Relaxed surfaces of Nb5N11Ti4Na2 (P-6m2)

Miller indices refer to the conventional cell with roughly a = 3.0 Å, c = 30.2 Å. A slab's termination, or an adsorbate's site, needn't be the most stable one. Unless it was free, the lattice is the bulk crystal's, which may come from another functional.

A (0001) slab (22 N, 4 Na, 10 Nb and 8 Ti atoms), relaxed in r2SCAN with the first 34 atoms held:
44
Lattice="2.9959 0 0 0 5.189 0 0 0 44.7939" pbc="T T F"
N 0 0 11.456
N 1.498 2.595 11.456
Nb 1.498 0.865 12.798
Nb 0 3.459 12.798
N 0 0 14.229
N 1.498 2.595 14.229
Nb 1.498 0.865 15.66
Nb 0 3.459 15.66
N 0 0 17.002
N 1.498 2.595 17.002
Ti 0 1.73 18.337
Ti 1.498 4.324 18.337
N 1.498 0.865 19.291
N 0 3.459 19.291
Na 0 0 21.048
Na 1.498 2.595 21.048
N 0 1.73 22.79
N 1.498 4.324 22.79
Ti 1.498 0.865 23.751
Ti 0 3.459 23.751
N 0 0 25.083
N 1.498 2.595 25.083
Nb 0 1.73 26.423
Nb 1.498 4.324 26.423
N 0 0 27.827
N 1.498 2.595 27.827
Nb 1.498 0.865 29.216
Nb 0 3.459 29.216
N 0 0 30.605
N 1.498 2.595 30.605
Nb 0 1.73 32.01
Nb 1.498 4.324 32.01
N 0 0 33.349
N 1.498 2.595 33.349
Na 0 5.162 7.567
N 1.498 0.853 9.15
N 0 3.475 9.195
Ti 0 1.752 10.049
Ti 1.498 4.314 10.132
Ti 0 3.469 34.677
Ti 1.498 0.842 34.759
N 1.498 4.308 35.611
N 0 1.742 35.657
Na 1.498 2.622 37.249

A (0001) slab with O added as an adsorbate (44 N, 8 Na, 20 Nb, 1 O and 16 Ti atoms), relaxed in r2SCAN with the first 78 atoms held:
89
Lattice="2.9959 5.189 0 -2.9959 5.189 0 0 0 44.7939" pbc="T T F"
Na 0 5.162 6.317
Na 0 10.351 6.317
N 0 3.475 7.945
N -1.498 6.042 7.9
N 1.498 6.042 7.9
N 0 8.664 7.945
Ti 0 1.752 8.799
Ti 0 6.941 8.799
Ti -1.498 4.314 8.882
Ti 1.498 4.314 8.882
N 0 0 10.206
N -1.498 2.595 10.206
N 1.498 2.595 10.206
N 0 5.189 10.206
Nb 0 3.459 11.548
Nb -1.498 6.054 11.548
Nb 1.498 6.054 11.548
Nb 0 8.648 11.548
N 0 0 12.979
N -1.498 2.595 12.979
N 1.498 2.595 12.979
N 0 5.189 12.979
Nb 0 3.459 14.41
Nb -1.498 6.054 14.41
Nb 1.498 6.054 14.41
Nb 0 8.648 14.41
N 0 0 15.752
N -1.498 2.595 15.752
N 1.498 2.595 15.752
N 0 5.189 15.752
Ti 0 1.73 17.087
Ti -1.498 4.324 17.087
Ti 1.498 4.324 17.087
Ti 0 6.919 17.087
N 0 3.459 18.041
N -1.498 6.054 18.041
N 1.498 6.054 18.041
N 0 8.648 18.041
Na 0 0 19.798
Na -1.498 2.595 19.798
Na 1.498 2.595 19.798
Na 0 5.189 19.798
N 0 1.73 21.54
N -1.498 4.324 21.54
N 1.498 4.324 21.54
N 0 6.919 21.54
Ti 0 3.459 22.501
Ti -1.498 6.054 22.501
Ti 1.498 6.054 22.501
Ti 0 8.648 22.501
N 0 0 23.833
N -1.498 2.595 23.833
N 1.498 2.595 23.833
N 0 5.189 23.833
Nb 0 1.73 25.173
Nb -1.498 4.324 25.173
Nb 1.498 4.324 25.173
Nb 0 6.919 25.173
N 0 0 26.577
N -1.498 2.595 26.577
N 1.498 2.595 26.577
N 0 5.189 26.577
Nb 0 3.459 27.966
Nb -1.498 6.054 27.966
Nb 1.498 6.054 27.966
Nb 0 8.648 27.966
N 0 0 29.355
N -1.498 2.595 29.355
N 1.498 2.595 29.355
N 0 5.189 29.355
Nb 0 1.73 30.76
Nb -1.498 4.324 30.76
Nb 1.498 4.324 30.76
Nb 0 6.919 30.76
N 0 0 32.099
N -1.498 2.595 32.099
N 1.498 2.595 32.099
N 0 5.189 32.099
Ti -0.047 3.437 33.55
Ti 1.489 6.015 33.487
Ti -0.028 8.637 33.502
N 0.007 6.91 34.296
N 1.476 4.309 34.38
N -0.121 1.771 34.538
N -1.527 4.157 34.581
Ti -1.505 6.037 35.056
Na 1.021 7.41 36.225
Na 0.921 3.41 36.426
O -1.18 6.485 36.752

A (0001) slab with O added as an adsorbate (44 N, 8 Na, 20 Nb, 1 O and 16 Ti atoms), relaxed in r2SCAN with the first 78 atoms held:
89
Lattice="2.9959 5.189 0 -2.9959 5.189 0 0 0 44.7939" pbc="T T F"
Na 0 5.162 6.317
Na 0 10.351 6.317
N 0 3.475 7.945
N -1.498 6.042 7.9
N 1.498 6.042 7.9
N 0 8.664 7.945
Ti 0 1.752 8.799
Ti 0 6.941 8.799
Ti -1.498 4.314 8.882
Ti 1.498 4.314 8.882
N 0 0 10.206
N -1.498 2.595 10.206
N 1.498 2.595 10.206
N 0 5.189 10.206
Nb 0 3.459 11.548
Nb -1.498 6.054 11.548
Nb 1.498 6.054 11.548
Nb 0 8.648 11.548
N 0 0 12.979
N -1.498 2.595 12.979
N 1.498 2.595 12.979
N 0 5.189 12.979
Nb 0 3.459 14.41
Nb -1.498 6.054 14.41
Nb 1.498 6.054 14.41
Nb 0 8.648 14.41
N 0 0 15.752
N -1.498 2.595 15.752
N 1.498 2.595 15.752
N 0 5.189 15.752
Ti 0 1.73 17.087
Ti -1.498 4.324 17.087
Ti 1.498 4.324 17.087
Ti 0 6.919 17.087
N 0 3.459 18.041
N -1.498 6.054 18.041
N 1.498 6.054 18.041
N 0 8.648 18.041
Na 0 0 19.798
Na -1.498 2.595 19.798
Na 1.498 2.595 19.798
Na 0 5.189 19.798
N 0 1.73 21.54
N -1.498 4.324 21.54
N 1.498 4.324 21.54
N 0 6.919 21.54
Ti 0 3.459 22.501
Ti -1.498 6.054 22.501
Ti 1.498 6.054 22.501
Ti 0 8.648 22.501
N 0 0 23.833
N -1.498 2.595 23.833
N 1.498 2.595 23.833
N 0 5.189 23.833
Nb 0 1.73 25.173
Nb -1.498 4.324 25.173
Nb 1.498 4.324 25.173
Nb 0 6.919 25.173
N 0 0 26.577
N -1.498 2.595 26.577
N 1.498 2.595 26.577
N 0 5.189 26.577
Nb 0 3.459 27.966
Nb -1.498 6.054 27.966
Nb 1.498 6.054 27.966
Nb 0 8.648 27.966
N 0 0 29.355
N -1.498 2.595 29.355
N 1.498 2.595 29.355
N 0 5.189 29.355
Nb 0 1.73 30.76
Nb -1.498 4.324 30.76
Nb 1.498 4.324 30.76
Nb 0 6.919 30.76
N 0 0 32.099
N -1.498 2.595 32.099
N 1.498 2.595 32.099
N 0 5.189 32.099
Ti -0.008 3.437 33.529
Ti 1.498 6.013 33.476
Ti 0.008 8.626 33.529
N -0.063 1.745 34.421
N 1.498 4.315 34.377
N 0.063 6.934 34.421
N -1.498 4.154 34.567
Ti -1.498 6.025 35.067
Na 1.498 7.434 36.159
Na 1.498 3.451 36.475
O -1.498 6.411 36.798

A (0001) slab (44 N, 8 Na, 20 Nb and 16 Ti atoms), relaxed in r2SCAN with the first 78 atoms held:
88
Lattice="2.9959 5.189 0 -2.9959 5.189 0 0 0 44.7939" pbc="T T F"
Na 0 5.162 6.317
Na 0 10.351 6.317
N 0 3.475 7.945
N -1.498 6.042 7.9
N 1.498 6.042 7.9
N 0 8.664 7.945
Ti 0 1.752 8.799
Ti 0 6.941 8.799
Ti -1.498 4.314 8.882
Ti 1.498 4.314 8.882
N 0 0 10.206
N -1.498 2.595 10.206
N 1.498 2.595 10.206
N 0 5.189 10.206
Nb 0 3.459 11.548
Nb -1.498 6.054 11.548
Nb 1.498 6.054 11.548
Nb 0 8.648 11.548
N 0 0 12.979
N -1.498 2.595 12.979
N 1.498 2.595 12.979
N 0 5.189 12.979
Nb 0 3.459 14.41
Nb -1.498 6.054 14.41
Nb 1.498 6.054 14.41
Nb 0 8.648 14.41
N 0 0 15.752
N -1.498 2.595 15.752
N 1.498 2.595 15.752
N 0 5.189 15.752
Ti 0 1.73 17.087
Ti -1.498 4.324 17.087
Ti 1.498 4.324 17.087
Ti 0 6.919 17.087
N 0 3.459 18.041
N -1.498 6.054 18.041
N 1.498 6.054 18.041
N 0 8.648 18.041
Na 0 0 19.798
Na -1.498 2.595 19.798
Na 1.498 2.595 19.798
Na 0 5.189 19.798
N 0 1.73 21.54
N -1.498 4.324 21.54
N 1.498 4.324 21.54
N 0 6.919 21.54
Ti 0 3.459 22.501
Ti -1.498 6.054 22.501
Ti 1.498 6.054 22.501
Ti 0 8.648 22.501
N 0 0 23.833
N -1.498 2.595 23.833
N 1.498 2.595 23.833
N 0 5.189 23.833
Nb 0 1.73 25.173
Nb -1.498 4.324 25.173
Nb 1.498 4.324 25.173
Nb 0 6.919 25.173
N 0 0 26.577
N -1.498 2.595 26.577
N 1.498 2.595 26.577
N 0 5.189 26.577
Nb 0 3.459 27.966
Nb -1.498 6.054 27.966
Nb 1.498 6.054 27.966
Nb 0 8.648 27.966
N 0 0 29.355
N -1.498 2.595 29.355
N 1.498 2.595 29.355
N 0 5.189 29.355
Nb 0 1.73 30.76
Nb -1.498 4.324 30.76
Nb 1.498 4.324 30.76
Nb 0 6.919 30.76
N 0 0 32.099
N -1.498 2.595 32.099
N 1.498 2.595 32.099
N 0 5.189 32.099
Ti -0.001 3.47 33.425
Ti -0.001 8.659 33.425
Ti -1.498 6.033 33.513
Ti 1.498 6.032 33.51
N 0 1.742 34.407
N -1.498 4.307 34.361
N 1.498 4.309 34.36
N -0.001 6.931 34.407
Na -1.499 2.618 36
Na 1.497 2.632 36
